Relaxed structures from a DFT study of SiH3SiH2 adsorbed on Si-terminated tetragonal WSi2(112)

They can include metastable forms and reference structures, such as a clean host or a free molecule. Learned potentials proposed many of the starting structures, and made any amorphous part.

A slab (H5Si62W24), relaxed in rev-vdW-DF2 with the first 48 atoms held:
91
Lattice="12.8777 0 0 -3.2607 9.6582 0 0 0 25" pbc="T T F"
Si 3.079 3.092 6
Si 9.518 3.092 6
Si -0.154 6.311 6
Si 6.285 6.311 6
Si 3.051 9.531 6
Si 9.49 9.531 6
Si 5.51 2.3 6.67
Si 11.949 2.3 6.67
Si 2.276 5.519 6.67
Si 8.715 5.519 6.67
Si -0.957 8.739 6.67
Si 5.482 8.739 6.67
W 1.479 1.485 7.322
W 7.918 1.485 7.322
W 4.685 4.705 7.322
W 11.124 4.705 7.322
W 1.451 7.924 7.322
W 7.89 7.924 7.322
Si 3.887 0.671 7.973
Si 10.326 0.671 7.973
Si 0.654 3.89 7.973
Si 7.093 3.89 7.973
Si 3.86 7.109 7.973
Si 10.299 7.109 7.973
Si 3.085 3.098 8.643
Si 9.524 3.098 8.643
Si -0.148 6.317 8.643
Si 6.29 6.317 8.643
Si 3.057 9.537 8.643
Si 9.496 9.537 8.643
W 5.493 2.283 9.294
W 11.932 2.283 9.294
W 2.26 5.503 9.294
W 8.699 5.503 9.294
W -0.973 8.722 9.294
W 5.465 8.722 9.294
Si 1.462 1.468 9.946
Si 7.901 1.468 9.946
Si 4.668 4.688 9.946
Si 11.107 4.688 9.946
Si 1.435 7.907 9.946
Si 7.874 7.907 9.946
Si 3.893 0.676 10.616
Si 10.332 0.676 10.616
Si 0.66 3.896 10.616
Si 7.099 3.896 10.616
Si 3.866 7.115 10.616
Si 10.304 7.115 10.616
W 3.078 3.092 11.271
W 9.514 3.09 11.271
W -0.155 6.31 11.276
W 6.291 6.306 11.263
W 3.046 9.535 11.267
W 9.49 9.529 11.27
Si 5.501 2.3 11.878
Si 11.939 2.298 11.878
Si 2.275 5.518 11.88
Si 8.707 5.519 11.88
Si -0.96 8.736 11.878
Si 5.483 8.738 11.874
Si 1.464 1.454 12.761
Si 7.9 1.455 12.753
Si 4.663 4.687 12.782
Si 11.107 4.675 12.764
Si 1.444 7.891 12.773
Si 7.875 7.893 12.768
W 3.916 0.705 13.181
W 10.354 0.703 13.184
W 0.676 3.917 13.172
W 7.117 3.919 13.179
W 3.89 7.135 13.157
W 10.332 7.14 13.179
Si 9.521 3.05 13.887
Si 3.067 3.068 13.879
Si -0.133 6.26 13.894
Si 6.285 6.273 13.883
Si 3.054 9.479 13.884
Si 9.496 9.49 13.885
Si -0.728 2.223 14.373
Si 5.688 2.22 14.378
Si 8.908 5.436 14.381
Si -0.769 8.661 14.378
Si 5.611 8.681 14.364
Si 2.456 5.439 14.493
H 1.659 8.646 16.664
Si 2.421 5.557 16.846
H 3.987 8.296 17.257
H 3.602 4.801 17.38
H 1.173 4.935 17.395
Si 2.59 7.81 17.486
H 2.251 7.996 18.93

A slab (H5Si62W24), relaxed in rev-vdW-DF2 with the first 48 atoms held:
91
Lattice="12.8777 0 0 -3.2607 9.6582 0 0 0 25" pbc="T T F"
Si 3.079 3.092 6
Si 9.518 3.092 6
Si -0.154 6.311 6
Si 6.285 6.311 6
Si 3.051 9.531 6
Si 9.49 9.531 6
Si 5.51 2.3 6.67
Si 11.949 2.3 6.67
Si 2.276 5.519 6.67
Si 8.715 5.519 6.67
Si -0.957 8.739 6.67
Si 5.482 8.739 6.67
W 1.479 1.485 7.322
W 7.918 1.485 7.322
W 4.685 4.705 7.322
W 11.124 4.705 7.322
W 1.451 7.924 7.322
W 7.89 7.924 7.322
Si 3.887 0.671 7.973
Si 10.326 0.671 7.973
Si 0.654 3.89 7.973
Si 7.093 3.89 7.973
Si 3.86 7.109 7.973
Si 10.299 7.109 7.973
Si 3.085 3.098 8.643
Si 9.524 3.098 8.643
Si -0.148 6.317 8.643
Si 6.29 6.317 8.643
Si 3.057 9.537 8.643
Si 9.496 9.537 8.643
W 5.493 2.283 9.294
W 11.932 2.283 9.294
W 2.26 5.503 9.294
W 8.699 5.503 9.294
W -0.973 8.722 9.294
W 5.465 8.722 9.294
Si 1.462 1.468 9.946
Si 7.901 1.468 9.946
Si 4.668 4.688 9.946
Si 11.107 4.688 9.946
Si 1.435 7.907 9.946
Si 7.874 7.907 9.946
Si 3.893 0.676 10.616
Si 10.332 0.676 10.616
Si 0.66 3.896 10.616
Si 7.099 3.896 10.616
Si 3.866 7.115 10.616
Si 10.304 7.115 10.616
W 3.079 3.09 11.27
W 9.513 3.095 11.267
W -0.158 6.31 11.272
W 6.284 6.311 11.272
W 3.051 9.528 11.275
W 9.497 9.525 11.262
Si 5.507 2.297 11.874
Si 11.95 2.298 11.876
Si 2.267 5.518 11.878
Si 8.707 5.519 11.878
Si -0.966 8.739 11.88
Si 5.48 8.738 11.88
Si 7.912 1.449 12.777
Si 1.463 1.454 12.767
Si 4.669 4.673 12.757
Si 11.107 4.673 12.752
Si 1.436 7.893 12.763
Si 7.87 7.906 12.778
W 3.919 0.702 13.178
W 10.358 0.697 13.158
W 0.682 3.922 13.184
W 7.123 3.924 13.182
W 3.884 7.138 13.175
W 10.322 7.138 13.18
Si 3.083 3.048 13.886
Si 9.523 3.037 13.884
Si -0.151 6.267 13.888
Si 6.273 6.278 13.879
Si 3.07 9.476 13.893
Si 9.493 9.492 13.881
Si 5.701 2.217 14.367
Si 12.081 2.236 14.369
Si 2.486 5.437 14.373
Si 8.906 5.43 14.378
Si -0.756 8.65 14.381
Si 5.697 8.628 14.49
H 8.48 2.215 16.721
Si 5.71 8.737 16.84
H 6.449 0.985 17.239
H 7.143 8.761 17.281
Si 7.92 1.069 17.505
H 5.036 7.548 17.456
H 8.124 1.345 18.96

A slab (H5Si62W24), relaxed in rev-vdW-DF2 with the first 48 atoms held:
91
Lattice="12.8777 0 0 -3.2607 9.6582 0 0 0 25" pbc="T T F"
Si 3.079 3.092 6
Si 9.518 3.092 6
Si -0.154 6.311 6
Si 6.285 6.311 6
Si 3.051 9.531 6
Si 9.49 9.531 6
Si 5.51 2.3 6.67
Si 11.949 2.3 6.67
Si 2.276 5.519 6.67
Si 8.715 5.519 6.67
Si -0.957 8.739 6.67
Si 5.482 8.739 6.67
W 1.479 1.485 7.322
W 7.918 1.485 7.322
W 4.685 4.705 7.322
W 11.124 4.705 7.322
W 1.451 7.924 7.322
W 7.89 7.924 7.322
Si 3.887 0.671 7.973
Si 10.326 0.671 7.973
Si 0.654 3.89 7.973
Si 7.093 3.89 7.973
Si 3.86 7.109 7.973
Si 10.299 7.109 7.973
Si 3.085 3.098 8.643
Si 9.524 3.098 8.643
Si -0.148 6.317 8.643
Si 6.29 6.317 8.643
Si 3.057 9.537 8.643
Si 9.496 9.537 8.643
W 5.493 2.283 9.294
W 11.932 2.283 9.294
W 2.26 5.503 9.294
W 8.699 5.503 9.294
W -0.973 8.722 9.294
W 5.465 8.722 9.294
Si 1.462 1.468 9.946
Si 7.901 1.468 9.946
Si 4.668 4.688 9.946
Si 11.107 4.688 9.946
Si 1.435 7.907 9.946
Si 7.874 7.907 9.946
Si 3.893 0.676 10.616
Si 10.332 0.676 10.616
Si 0.66 3.896 10.616
Si 7.099 3.896 10.616
Si 3.866 7.115 10.616
Si 10.304 7.115 10.616
W 3.085 3.086 11.262
W 9.518 3.09 11.275
W -0.16 6.315 11.267
W 6.284 6.31 11.27
W 3.048 9.529 11.272
W 9.49 9.531 11.271
Si 5.501 2.3 11.879
Si 11.946 2.299 11.881
Si 2.278 5.518 11.876
Si 8.713 5.516 11.874
Si -0.965 8.739 11.877
Si 5.473 8.738 11.878
Si 1.458 1.467 12.779
Si 7.902 1.454 12.763
Si 4.669 4.673 12.767
Si 11.117 4.668 12.778
Si 1.435 7.892 12.752
Si 7.875 7.892 12.755
W 3.911 0.7 13.18
W 10.35 0.699 13.174
W 0.685 3.917 13.158
W 7.125 3.921 13.178
W 3.888 7.141 13.184
W 10.328 7.144 13.182
Si 9.537 3.037 13.893
Si 3.082 3.053 13.881
Si -0.15 6.256 13.884
Si 6.289 6.267 13.886
Si 3.055 9.486 13.888
Si 9.479 9.498 13.878
Si 5.711 2.21 14.38
Si 8.907 5.437 14.367
Si 2.409 5.455 14.368
Si -0.765 8.649 14.377
Si 5.694 8.655 14.372
Si -0.714 2.19 14.491
H -1.173 5.436 16.738
Si -0.707 2.295 16.841
H 9.661 4.218 17.237
H 0.726 2.307 17.285
H 11.489 1.108 17.452
Si 11.13 4.29 17.51
H 11.327 4.553 18.968

A slab (H5Si62W24), relaxed in rev-vdW-DF2 with the first 48 atoms held:
91
Lattice="12.8777 0 0 -3.2607 9.6582 0 0 0 25" pbc="T T F"
Si 3.079 3.092 6
Si 9.518 3.092 6
Si -0.154 6.311 6
Si 6.285 6.311 6
Si 3.051 9.531 6
Si 9.49 9.531 6
Si 5.51 2.3 6.67
Si 11.949 2.3 6.67
Si 2.276 5.519 6.67
Si 8.715 5.519 6.67
Si -0.957 8.739 6.67
Si 5.482 8.739 6.67
W 1.479 1.485 7.322
W 7.918 1.485 7.322
W 4.685 4.705 7.322
W 11.124 4.705 7.322
W 1.451 7.924 7.322
W 7.89 7.924 7.322
Si 3.887 0.671 7.973
Si 10.326 0.671 7.973
Si 0.654 3.89 7.973
Si 7.093 3.89 7.973
Si 3.86 7.109 7.973
Si 10.299 7.109 7.973
Si 3.085 3.098 8.643
Si 9.524 3.098 8.643
Si -0.148 6.317 8.643
Si 6.29 6.317 8.643
Si 3.057 9.537 8.643
Si 9.496 9.537 8.643
W 5.493 2.283 9.294
W 11.932 2.283 9.294
W 2.26 5.503 9.294
W 8.699 5.503 9.294
W -0.973 8.722 9.294
W 5.465 8.722 9.294
Si 1.462 1.468 9.946
Si 7.901 1.468 9.946
Si 4.668 4.688 9.946
Si 11.107 4.688 9.946
Si 1.435 7.907 9.946
Si 7.874 7.907 9.946
Si 3.893 0.676 10.616
Si 10.332 0.676 10.616
Si 0.66 3.896 10.616
Si 7.099 3.896 10.616
Si 3.866 7.115 10.616
Si 10.304 7.115 10.616
W 3.076 3.09 11.27
W 9.517 3.092 11.275
W -0.148 6.306 11.261
W 6.284 6.31 11.273
W 3.052 9.529 11.271
W 9.485 9.534 11.266
Si 5.501 2.297 11.877
Si 11.939 2.301 11.876
Si 2.268 5.519 11.88
Si 8.715 5.517 11.878
Si -0.955 8.737 11.876
Si 5.478 8.736 11.878
Si 1.462 1.453 12.754
Si 7.904 1.455 12.764
Si 4.667 4.674 12.764
Si 11.101 4.688 12.79
Si 1.436 7.895 12.766
Si 7.882 7.89 12.77
W 3.915 0.702 13.184
W 10.356 0.703 13.186
W 0.679 3.919 13.176
W 7.115 3.918 13.171
W 3.892 7.14 13.18
W 10.329 7.136 13.158
Si 3.081 3.052 13.886
Si 9.505 3.074 13.886
Si -0.152 6.274 13.879
Si 6.301 6.262 13.887
Si 3.056 9.492 13.885
Si 9.495 9.478 13.884
Si -0.745 2.221 14.372
Si 5.704 2.23 14.374
Si 2.458 5.442 14.384
Si -0.829 8.678 14.371
Si 5.659 8.667 14.378
Si 8.86 5.468 14.487
H -0.817 5.522 16.817
Si 8.88 5.574 16.837
H 8.678 7.005 17.236
H 11.1 3.351 17.313
H 7.787 4.746 17.442
Si 10.977 4.819 17.573
H -1.7 5.068 19.033

A slab (H5Si62W24), relaxed in rev-vdW-DF2 with the first 48 atoms held:
91
Lattice="12.8777 0 0 -3.2607 9.6582 0 0 0 25" pbc="T T F"
Si 3.079 3.092 6
Si 9.518 3.092 6
Si -0.154 6.311 6
Si 6.285 6.311 6
Si 3.051 9.531 6
Si 9.49 9.531 6
Si 5.51 2.3 6.67
Si 11.949 2.3 6.67
Si 2.276 5.519 6.67
Si 8.715 5.519 6.67
Si -0.957 8.739 6.67
Si 5.482 8.739 6.67
W 1.479 1.485 7.322
W 7.918 1.485 7.322
W 4.685 4.705 7.322
W 11.124 4.705 7.322
W 1.451 7.924 7.322
W 7.89 7.924 7.322
Si 3.887 0.671 7.973
Si 10.326 0.671 7.973
Si 0.654 3.89 7.973
Si 7.093 3.89 7.973
Si 3.86 7.109 7.973
Si 10.299 7.109 7.973
Si 3.085 3.098 8.643
Si 9.524 3.098 8.643
Si -0.148 6.317 8.643
Si 6.29 6.317 8.643
Si 3.057 9.537 8.643
Si 9.496 9.537 8.643
W 5.493 2.283 9.294
W 11.932 2.283 9.294
W 2.26 5.503 9.294
W 8.699 5.503 9.294
W -0.973 8.722 9.294
W 5.465 8.722 9.294
Si 1.462 1.468 9.946
Si 7.901 1.468 9.946
Si 4.668 4.688 9.946
Si 11.107 4.688 9.946
Si 1.435 7.907 9.946
Si 7.874 7.907 9.946
Si 3.893 0.676 10.616
Si 10.332 0.676 10.616
Si 0.66 3.896 10.616
Si 7.099 3.896 10.616
Si 3.866 7.115 10.616
Si 10.304 7.115 10.616
W 3.078 3.091 11.273
W 9.524 3.087 11.261
W -0.154 6.31 11.271
W 6.279 6.315 11.267
W 3.051 9.53 11.274
W 9.487 9.529 11.271
Si 5.51 2.297 11.878
Si 11.94 2.3 11.88
Si 2.272 5.517 11.878
Si 8.716 5.518 11.876
Si -0.966 8.736 11.877
Si 5.473 8.74 11.875
Si 1.461 1.455 12.764
Si 7.894 1.468 12.793
Si 4.676 4.672 12.77
Si 11.108 4.676 12.764
Si 1.438 7.894 12.763
Si 7.873 7.892 12.755
W 3.909 0.699 13.171
W 10.352 0.7 13.176
W 0.686 3.921 13.179
W 7.122 3.917 13.158
W 3.889 7.142 13.186
W 10.326 7.14 13.184
Si 3.095 3.043 13.888
Si 9.52 3.054 13.879
Si -0.15 6.272 13.885
Si 6.29 6.259 13.885
Si 3.038 9.514 13.886
Si 9.493 9.491 13.887
Si -0.746 2.222 14.384
Si 2.454 5.448 14.378
Si 8.846 5.456 14.37
Si -0.762 8.668 14.373
Si 5.666 8.66 14.37
Si 5.649 2.253 14.489
Si 5.671 2.339 16.84
H 8.853 2.3 16.816
H 7.898 0.111 17.246
H 5.472 3.764 17.261
H 4.579 1.504 17.437
Si 7.772 1.571 17.55
H 7.975 1.774 19.017
